Relaxed structures from a DFT study of O on N's site at the threading mixed (a+c) dislocation in GaN (P63mc)

They can include metastable forms and reference structures, such as a clean host or a free molecule. Learned potentials proposed many of the starting structures, and made any amorphous part.

The defect in the dipole's cell (Ga336N335O, charge -1), relaxed in r2SCAN:
672
Lattice="19.2073 -19.3712 2.4399 18.9034 19.3712 -3.2153 0 0 10.3674" pbc="T T T"
N 13.827 11.965 -2.018
N 21.733 9.212 -1.762
N 17.022 11.964 -1.789
N 23.366 11.993 -1.774
N 20.215 11.973 -1.717
N 15.686 14.802 -1.689
N 18.826 14.753 -1.597
N 21.973 14.759 -1.602
Ga 28.051 7.448 -1.523
Ga 13.732 10.103 -1.473
Ga 26.466 10.162 -1.372
N 20.659 17.537 -1.391
N 17.488 17.564 -1.382
Ga 15.319 7.266 -1.342
Ga 26.621 4.718 -1.162
Ga 24.923 7.424 -1.212
Ga 16.933 10.095 -1.217
Ga 23.32 10.156 -1.168
Ga 15.421 12.92 -1.21
Ga 24.962 12.916 -1.17
Ga 18.565 7.338 -1.12
Ga 21.769 7.386 -1.083
Ga 20.143 10.124 -1.118
Ga 18.628 12.888 -1.068
Ga 21.81 12.905 -1.057
Ga 23.504 4.654 -0.965
Ga 28.58 2.084 -0.863
Ga 20.334 4.61 -0.923
Ga 17.271 15.683 -0.92
Ga 20.423 15.671 -0.891
Ga 25.423 1.935 -0.759
Ga 22.277 1.871 -0.675
Ga 19.107 18.451 -0.671
Ga 35.334 0.959 -0.611
Ga 32.189 1.235 -0.641
Ga 19.124 1.824 -0.645
N 32.573 4.778 -0.384
N 7.089 4.653 -0.264
Ga 12.846 0.542 -0.124
Ga 34.166 3.766 -0.122
N 10.363 4.584 -0.09
Ga 9.885 0.848 0.044
N 8.874 7.412 -0.042
Ga 3.578 0.924 0.075
Ga 6.74 0.919 0.058
N 10.549 10.226 0.145
N 29.558 4.801 0.24
Ga 16.777 -3.799 0.301
Ga 5.453 3.705 0.279
Ga 8.661 3.674 0.349
N 12.131 7.322 0.263
N 13.738 4.4 0.437
N 27.989 7.473 0.416
Ga 7.22 6.485 0.467
N 13.763 10.131 0.503
O 32.054 -4.689 0.579
Ga 11.932 3.58 0.579
N 15.347 7.261 0.631
N 26.419 10.186 0.572
N 12.205 -4.772 0.724
Ga 31.189 4.071 0.7
Ga 10.433 6.423 0.669
N 24.899 7.422 0.733
N 16.946 10.103 0.749
Ga 15.399 -6.59 0.823
N 26.593 4.697 0.78
N 18.578 7.322 0.843
N 20.137 10.13 0.839
N 23.295 10.168 0.782
N 15.425 12.944 0.766
N 24.915 12.95 0.778
N 10.653 -7.437 0.882
Ga 31.435 -6.416 0.936
N 17.125 4.497 0.931
Ga 29.614 6.602 0.866
N 21.767 7.376 0.87
Ga 12.094 9.204 0.928
N 18.614 12.91 0.893
N 21.78 12.929 0.896
N 33.506 -1.712 1.049
N 20.354 4.581 1.036
N 23.512 4.632 0.985
N 17.231 15.722 1.043
N 28.632 2.013 1.089
Ga 13.682 6.287 1.057
Ga 28.03 9.272 1.053
N 20.38 15.707 1.065
N 7.568 -7.387 1.241
Ga 13.846 -4.06 1.181
N 25.455 1.898 1.198
Ga 13.775 11.972 1.22
Ga 12.284 -6.585 1.331
N 9.238 -4.665 1.273
N 30.286 -0.533 1.333
N 32.235 1.307 1.302
N 15.994 1.645 1.344
N 19.146 1.782 1.313
N 22.302 1.842 1.281
Ga 26.511 6.534 1.293
Ga 15.312 9.143 1.253
Ga 24.895 9.249 1.341
N 19.07 18.493 1.284
Ga 33.363 -3.602 1.423
N 35.361 1.011 1.35
Ga 28.197 3.838 1.364
Ga 16.967 6.387 1.426
Ga 18.538 9.186 1.441
Ga 16.986 11.959 1.429
Ga 10.704 -9.242 1.493
N 6.187 -4.606 1.512
N 24.182 -0.909 1.543
N 27.288 -0.8 1.473
Ga 23.378 6.482 1.507
Ga 21.737 9.222 1.47
Ga 20.194 11.969 1.511
Ga 23.366 11.99 1.46
N 11.202 -1.983 1.566
N 21.04 -0.959 1.615
Ga 15.579 3.519 1.578
Ga 25.128 3.746 1.639
Ga 20.201 6.445 1.553
Ga 18.78 14.737 1.636
Ga 21.947 14.746 1.631
Ga 15.606 14.774 1.562
N 29.273 -3.488 1.71
N 8.069 -1.845 1.697
N 14.75 -1.363 1.695
N 17.876 -1.053 1.701
Ga 18.801 3.651 1.734
Ga 21.99 3.701 1.741
Ga 9.179 -6.504 1.783
N 26.127 -3.659 1.843
N 4.916 -1.828 1.784
Ga 35.154 -0.872 1.788
N 12.825 0.575 1.805
N 34.145 3.85 1.813
Ga 17.462 17.534 1.845
Ga 20.63 17.516 1.838
Ga 10.84 -3.821 1.853
N 22.969 -3.706 1.876
Ga 32.094 -0.64 1.859
Ga 27.115 1.058 1.897
Ga 30.332 1.412 1.947
N 19.838 -3.748 1.984
N 3.607 0.947 2.03
N 6.766 0.946 2.012
N 9.899 0.889 1.995
Ga 20.783 0.913 2.04
Ga 23.94 0.958 1.978
N 23.076 -14.721 2.135
N 24.806 -6.463 2.114
Ga 7.786 -3.705 2.147
Ga 28.965 -1.681 2.107
Ga 17.651 0.834 2.086
Ga 33.837 1.993 2.122
N 19.904 -14.726 2.2
N 23.269 -9.228 2.243
N 21.611 -6.492 2.154
N 16.754 -3.881 2.236
Ga 25.827 -1.781 2.247
Ga 14.646 0.582 2.245
N 5.479 3.727 2.237
N 21.633 -11.983 2.269
N 24.835 -11.962 2.256
N 20.092 -9.253 2.345
N 26.495 -9.19 2.314
N 28.069 -6.408 2.257
Ga 4.665 -3.688 2.28
Ga 22.676 -1.836 2.315
N 8.692 3.708 2.312
N 16.784 -14.668 2.386
N 18.477 -11.976 2.429
N 18.467 -6.542 2.352
Ga 19.527 -1.882 2.405
Ga 12.874 -1.394 2.404
Ga 9.711 -0.997 2.395
N 7.243 6.501 2.428
Ga 27.874 -4.462 2.541
Ga 16.375 -2.036 2.518
Ga 3.368 -0.919 2.518
Ga 6.535 -0.924 2.47
N 11.962 3.604 2.535
N 31.076 3.775 2.513
Ga 19.615 -18.454 2.552
N 16.94 -9.261 2.609
Ga 21.456 -4.624 2.643
Ga 24.609 -4.58 2.574
N 10.469 6.44 2.636
Ga 21.482 -15.683 2.738
N 15.342 -11.941 2.747
Ga 11.563 1.708 2.725
Ga 8.39 1.827 2.741
Ga 5.221 1.859 2.731
Ga 18.339 -15.685 2.846
Ga 23.235 -7.368 2.807
N 15.34 -6.562 2.762
Ga 18.37 -4.687 2.834
Ga 2.053 1.848 2.755
N 29.552 6.545 2.804
Ga 20.067 -12.923 2.942
Ga 23.23 -12.901 2.857
Ga 21.7 -10.153 2.927
Ga 24.883 -10.112 2.904
Ga 20.085 -7.414 2.927
Ga 26.452 -7.301 2.857
N 31.43 -6.357 2.888
Ga 32.681 4.683 2.86
N 12.128 9.203 2.9
N 13.793 -9.242 3.004
N 13.725 -3.776 2.999
Ga 7.107 4.628 2.958
N 13.739 6.299 3.035
N 27.981 9.246 2.994
Ga 18.555 -10.169 3.109
Ga 28.096 -10.089 3.054
Ga 10.364 4.543 3.123
Ga 16.941 -12.897 3.175
N 12.212 -11.896 3.189
Ga 16.968 -7.445 3.222
Ga 29.692 -7.247 3.2
N 26.455 6.494 3.236
Ga 8.859 7.403 3.174
N 15.339 9.15 3.222
N 13.775 12.018 3.181
N 12.221 -6.526 3.271
Ga 15.312 -4.725 3.319
N 33.301 -3.548 3.35
N 28.101 3.751 3.302
N 24.866 9.234 3.287
Ga 15.419 -10.15 3.44
N 10.647 -9.206 3.435
N 16.992 6.371 3.39
N 18.551 9.185 3.401
N 21.73 9.214 3.422
Ga 10.503 10.231 3.357
N 17.003 11.977 3.394
N 23.362 11.994 3.41
N 15.535 3.522 3.524
Ga 29.704 4.745 3.484
N 20.191 6.424 3.509
N 23.345 6.454 3.456
Ga 12.085 7.307 3.472
N 20.205 11.978 3.467
N 15.566 14.822 3.518
Ga 13.837 -12.811 3.587
N 25.062 3.699 3.584
N 18.786 14.761 3.594
N 21.959 14.761 3.584
Ga 13.844 -7.449 3.664
N 9.118 -6.461 3.726
Ga 31.792 -4.647 3.741
N 35.129 -0.832 3.745
N 18.764 3.62 3.692
N 21.94 3.661 3.694
Ga 13.767 4.422 3.669
Ga 28.051 7.448 3.66
Ga 13.711 10.135 3.723
N 10.742 -3.736 3.787
N 32.091 -0.621 3.799
Ga 15.314 7.277 3.843
Ga 26.465 10.162 3.811
N 20.652 17.537 3.794
N 17.473 17.564 3.801
Ga 12.274 -10.112 3.862
N 23.876 0.91 3.933
N 27.052 1.013 3.854
N 30.279 1.329 3.886
Ga 12.355 -4.727 3.971
N 17.602 0.791 4.036
N 20.727 0.865 3.993
Ga 26.622 4.717 4.021
Ga 24.923 7.424 3.971
Ga 16.925 10.103 3.968
Ga 23.319 10.157 4.016
Ga 15.393 12.928 3.986
Ga 24.96 12.916 4.014
Ga 10.719 -7.419 4.127
N 7.718 -3.654 4.092
N 28.897 -1.7 4.086
N 33.839 2.069 4.073
Ga 17.085 4.55 4.145
Ga 18.562 7.342 4.064
Ga 21.768 7.386 4.101
Ga 20.139 10.127 4.067
Ga 18.614 12.892 4.119
Ga 21.805 12.906 4.128
N 4.612 -3.647 4.231
N 25.766 -1.833 4.204
N 14.608 0.552 4.177
Ga 23.506 4.653 4.218
N 22.615 -1.888 4.269
Ga 33.489 -1.749 4.303
N 12.819 -1.321 4.339
Ga 28.586 2.084 4.322
Ga 20.333 4.611 4.261
Ga 17.205 15.688 4.269
Ga 20.401 15.672 4.295
N 19.47 -1.939 4.359
N 6.478 -0.876 4.426
N 9.652 -0.944 4.354
Ga 25.428 1.93 4.423
N 19.642 -18.423 4.508
Ga 7.594 -7.387 4.482
Ga 9.268 -4.691 4.518
N 24.553 -4.632 4.529
N 27.777 -4.568 4.515
N 16.37 -2.116 4.468
N 3.32 -0.877 4.472
Ga 32.189 1.23 4.539
Ga 19.124 1.825 4.539
Ga 22.279 1.87 4.508
Ga 19.097 18.448 4.514
N 21.393 -4.672 4.593
Ga 30.289 -0.54 4.586
Ga 35.338 0.96 4.576
Ga 15.975 1.719 4.567
N 21.503 -15.66 4.691
Ga 6.178 -4.622 4.75
Ga 27.278 -0.763 4.702
N 11.5 1.792 4.682
N 2.008 1.889 4.709
N 5.179 1.899 4.686
N 8.351 1.876 4.698
N 18.348 -15.653 4.796
N 23.24 -12.888 4.812
N 23.204 -7.392 4.763
N 26.445 -7.334 4.824
N 18.285 -4.748 4.777
Ga 11.15 -2.07 4.8
Ga 21.024 -0.922 4.843
Ga 24.17 -0.879 4.776
N 32.575 4.78 4.798
N 20.06 -12.908 4.892
N 21.683 -10.155 4.878
N 24.886 -10.115 4.863
N 20.033 -7.438 4.875
Ga 8.038 -1.879 4.924
Ga 14.724 -1.281 4.933
Ga 17.861 -0.992 4.923
N 7.089 4.653 4.92
N 28.125 -10.092 5.021
Ga 4.887 -1.849 5.013
N 16.914 -12.873 5.117
N 18.518 -10.17 5.054
Ga 22.955 -3.674 5.105
Ga 26.11 -3.627 5.062
Ga 29.11 -3.358 5.145
Ga 12.846 0.543 5.059
Ga 34.166 3.765 5.061
N 10.363 4.585 5.094
N 8.874 7.415 5.143
N 16.896 -7.477 5.164
N 29.749 -7.254 5.173
Ga 19.83 -3.71 5.218
Ga 9.885 0.848 5.227
Ga 6.741 0.92 5.242
Ga 18.094 -17.517 5.262
Ga 24.789 -6.426 5.343
N 15.19 -4.818 5.255
Ga 3.58 0.924 5.259
N 10.546 10.235 5.334
Ga 19.955 -14.761 5.434
Ga 23.112 -14.746 5.364
N 15.363 -10.165 5.381
Ga 21.612 -6.463 5.385
N 29.558 4.805 5.421
N 12.131 7.326 5.447
N 13.774 -12.843 5.527
Ga 21.664 -11.991 5.501
Ga 24.845 -11.966 5.482
Ga 23.276 -9.212 5.473
Ga 26.48 -9.171 5.534
Ga 28.028 -6.349 5.484
Ga 16.778 -3.799 5.484
Ga 5.453 3.705 5.462
Ga 8.661 3.675 5.533
Ga 16.858 -14.721 5.626
Ga 20.12 -9.243 5.582
N 13.768 -7.484 5.604
Ga 18.49 -6.513 5.592
N 31.595 -4.472 5.573
N 13.738 4.402 5.621
N 27.988 7.475 5.6
Ga 18.529 -11.995 5.667
Ga 7.22 6.486 5.65
N 13.756 10.152 5.689
N 12.211 -10.138 5.801
Ga 11.933 3.582 5.762
N 15.344 7.268 5.814
N 26.419 10.187 5.755
Ga 16.989 -9.272 5.851
N 12.204 -4.772 5.908
Ga 31.19 4.078 5.881
Ga 10.434 6.426 5.852
N 24.897 7.424 5.916
N 16.944 10.108 5.932
Ga 15.409 -11.977 5.988
Ga 15.399 -6.59 6.007
N 26.59 4.702 5.962
N 18.576 7.324 6.026
N 20.136 10.132 6.023
N 23.294 10.169 5.965
N 15.423 12.949 5.951
N 24.914 12.95 5.962
N 10.652 -7.437 6.066
Ga 31.35 -6.292 6.13
N 17.123 4.499 6.114
Ga 29.614 6.605 6.05
N 21.765 7.378 6.054
Ga 12.096 9.214 6.109
N 18.61 12.911 6.077
N 21.778 12.93 6.08
Ga 13.851 -9.274 6.248
N 20.353 4.582 6.219
N 23.508 4.636 6.167
Ga 13.682 6.291 6.24
Ga 28.03 9.274 6.237
N 17.195 15.723 6.222
N 20.368 15.707 6.247
N 33.484 -1.712 6.256
N 28.628 2.025 6.271
Ga 12.281 -11.937 6.432
N 7.566 -7.386 6.425
Ga 13.845 -4.06 6.365
N 25.445 1.91 6.376
Ga 15.305 9.156 6.431
Ga 13.737 12.035 6.373
Ga 12.284 -6.585 6.515
N 9.236 -4.665 6.457
N 30.27 -0.515 6.511
N 35.356 1.009 6.535
N 32.23 1.322 6.479
N 15.993 1.646 6.528
N 19.145 1.783 6.496
N 22.299 1.844 6.464
Ga 28.195 3.848 6.546
Ga 26.509 6.538 6.477
Ga 24.894 9.25 6.525
N 19.063 18.491 6.468
Ga 33.121 -3.614 6.593
N 27.263 -0.767 6.639
Ga 16.965 6.39 6.608
Ga 18.535 9.189 6.624
Ga 16.977 11.966 6.612
Ga 23.365 11.991 6.644
Ga 10.703 -9.242 6.677
N 6.182 -4.606 6.697
N 11.201 -1.983 6.749
N 24.175 -0.905 6.726
Ga 20.199 6.447 6.736
Ga 23.377 6.485 6.69
Ga 21.736 9.223 6.653
Ga 20.191 11.971 6.694
Ga 15.523 14.787 6.711
N 21.037 -0.958 6.798
Ga 15.579 3.52 6.762
Ga 25.123 3.754 6.822
Ga 18.756 14.742 6.811
Ga 21.939 14.747 6.813
N 8.067 -1.846 6.88
N 14.749 -1.363 6.879
N 17.875 -1.052 6.884
Ga 18.8 3.652 6.917
Ga 21.988 3.703 6.924
Ga 9.178 -6.504 6.967
Ga 10.839 -3.821 7.036
N 26.094 -3.657 7.013
N 29.123 -3.393 6.966
N 4.913 -1.828 6.968
Ga 35.137 -0.878 6.977
Ga 32.079 -0.62 7.045
N 12.824 0.574 6.989
N 34.145 3.852 6.997
Ga 17.449 17.529 7.023
Ga 20.624 17.515 7.02
N 22.959 -3.705 7.057
Ga 27.101 1.081 7.08
Ga 30.333 1.439 7.135
N 18.051 -17.466 7.216
N 19.835 -3.747 7.167
N 3.605 0.946 7.214
N 6.765 0.946 7.196
N 9.898 0.888 7.179
Ga 20.781 0.914 7.224
Ga 23.936 0.963 7.162
N 23.077 -14.721 7.319
N 21.61 -6.492 7.338
N 24.803 -6.462 7.301
Ga 7.783 -3.705 7.331
Ga 17.65 0.835 7.27
Ga 33.836 1.995 7.306
N 19.904 -14.726 7.384
N 24.835 -11.962 7.44
N 23.269 -9.229 7.427
N 28.066 -6.394 7.448
N 16.752 -3.881 7.42
Ga 25.821 -1.775 7.427
Ga 28.925 -1.586 7.358
Ga 14.646 0.582 7.428
N 5.479 3.727 7.421
N 21.633 -11.983 7.452
N 20.092 -9.253 7.529
N 26.494 -9.189 7.496
N 18.466 -6.542 7.536
Ga 4.658 -3.688 7.465
Ga 22.671 -1.834 7.499
N 8.691 3.707 7.496
N 16.784 -14.669 7.569
N 18.477 -11.976 7.612
Ga 19.525 -1.882 7.589
Ga 12.873 -1.395 7.588
Ga 9.71 -0.997 7.578
N 7.244 6.502 7.611
Ga 19.617 -18.453 7.737
Ga 16.375 -2.035 7.702
Ga 3.363 -0.92 7.702
Ga 6.532 -0.924 7.654
N 11.962 3.603 7.719
N 31.073 3.778 7.693
N 16.94 -9.261 7.793
Ga 21.449 -4.624 7.828
Ga 24.591 -4.578 7.764
Ga 27.808 -4.464 7.777
N 10.469 6.439 7.819
Ga 21.483 -15.682 7.922
N 15.342 -11.94 7.93
N 15.34 -6.562 7.945
Ga 11.562 1.707 7.908
Ga 2.05 1.847 7.939
Ga 8.389 1.827 7.925
Ga 5.22 1.858 7.914
Ga 18.339 -15.685 8.03
Ga 23.231 -12.901 8.041
Ga 23.233 -7.369 7.992
Ga 26.454 -7.302 8.044
Ga 18.367 -4.687 8.018
Ga 32.68 4.682 8.045
N 29.552 6.546 7.988
Ga 20.067 -12.923 8.126
Ga 21.7 -10.154 8.111
Ga 24.883 -10.111 8.088
Ga 20.084 -7.414 8.111
N 31.421 -6.282 8.098
Ga 7.107 4.629 8.141
N 12.133 9.196 8.084
Ga 28.099 -10.083 8.237
N 13.794 -9.242 8.188
N 13.724 -3.776 8.182
N 13.741 6.295 8.219
N 27.981 9.246 8.177
Ga 18.554 -10.17 8.293
Ga 10.363 4.542 8.306
Ga 16.941 -12.897 8.359
N 12.213 -11.895 8.373
Ga 16.968 -7.445 8.406
Ga 29.731 -7.221 8.38
N 26.455 6.495 8.42
Ga 8.861 7.404 8.357
N 15.355 9.131 8.402
N 12.221 -6.526 8.454
Ga 15.312 -4.725 8.503
N 28.099 3.756 8.484
N 24.868 9.234 8.47
Ga 10.508 10.227 8.538
Ga 15.419 -10.149 8.624
N 10.647 -9.206 8.618
N 33.169 -3.563 8.571
N 16.996 6.365 8.573
N 23.345 6.455 8.64
N 18.558 9.179 8.584
N 15.535 3.52 8.708
Ga 29.704 4.745 8.67
N 20.192 6.423 8.692
Ga 12.085 7.302 8.654
Ga 13.838 -12.809 8.771
Ga 13.844 -7.449 8.848
N 25.06 3.703 8.767
N 9.117 -6.461 8.91
N 35.12 -0.831 8.93
N 18.764 3.619 8.875
N 21.94 3.662 8.878
Ga 13.766 4.419 8.852
Ga 12.274 -10.111 9.046
N 10.741 -3.736 8.971
N 32.083 -0.6 8.982
N 27.039 1.027 9.038
Ga 31.407 -4.36 9.085
N 23.872 0.914 9.117
N 30.281 1.349 9.076
Ga 12.355 -4.727 9.154
N 17.601 0.791 9.22
N 20.726 0.865 9.177
Ga 10.719 -7.418 9.31
N 7.717 -3.654 9.276
N 28.856 -1.636 9.291
N 33.838 2.073 9.257
Ga 17.087 4.546 9.329
N 4.607 -3.647 9.414
N 25.757 -1.826 9.385
N 14.607 0.552 9.361
N 19.468 -1.939 9.543
N 22.61 -1.887 9.452
Ga 33.466 -1.762 9.451
N 12.818 -1.322 9.523
N 9.652 -0.945 9.538
N 6.476 -0.877 9.609
N 19.639 -18.425 9.693
Ga 7.593 -7.387 9.666
Ga 9.267 -4.691 9.701
N 24.551 -4.623 9.72
N 27.738 -4.551 9.729
N 16.369 -2.116 9.652
N 3.316 -0.878 9.656
N 21.391 -4.671 9.778
Ga 30.281 -0.531 9.774
Ga 15.975 1.719 9.751
N 21.502 -15.661 9.875
N 23.207 -7.391 9.947
Ga 6.176 -4.621 9.933
Ga 27.267 -0.758 9.897
N 11.499 1.791 9.866
N 2.006 1.888 9.892
N 5.178 1.898 9.869
N 8.351 1.875 9.881
N 18.348 -15.653 9.98
N 23.241 -12.887 9.996
N 24.889 -10.115 10.047
N 26.454 -7.336 10.009
N 18.285 -4.748 9.961
Ga 11.15 -2.07 9.984
Ga 21.022 -0.922 10.027
Ga 24.166 -0.878 9.957
N 20.06 -12.908 10.076
N 21.684 -10.155 10.062
N 20.034 -7.437 10.059
Ga 29.33 -3.463 10.129
Ga 8.037 -1.879 10.107
Ga 14.723 -1.282 10.117
Ga 17.86 -0.992 10.107
N 18.518 -10.17 10.238
N 28.13 -10.088 10.206
Ga 4.885 -1.849 10.197
N 16.915 -12.872 10.3
N 16.896 -7.477 10.348
Ga 22.955 -3.673 10.289
Ga 26.122 -3.617 10.255
Ga 18.091 -17.518 10.446
N 29.785 -7.238 10.371
N 15.19 -4.818 10.439
Ga 19.83 -3.709 10.402
Ga 23.111 -14.746 10.548
Ga 24.795 -6.421 10.521
Ga 19.955 -14.761 10.618
N 15.363 -10.165 10.565
Ga 21.614 -6.462 10.568
N 13.774 -12.843 10.711
Ga 21.664 -11.991 10.685
Ga 24.845 -11.965 10.666
Ga 23.278 -9.211 10.657
Ga 26.483 -9.169 10.719
Ga 28.034 -6.327 10.656
Ga 16.858 -14.721 10.809
Ga 20.12 -9.243 10.765
N 13.768 -7.484 10.788
Ga 18.491 -6.513 10.776
Ga 18.529 -11.995 10.851
N 12.212 -10.138 10.985
Ga 16.989 -9.272 11.035
Ga 15.409 -11.978 11.172
Ga 13.851 -9.274 11.432
Ga 12.281 -11.937 11.616
N 18.049 -17.466 12.4
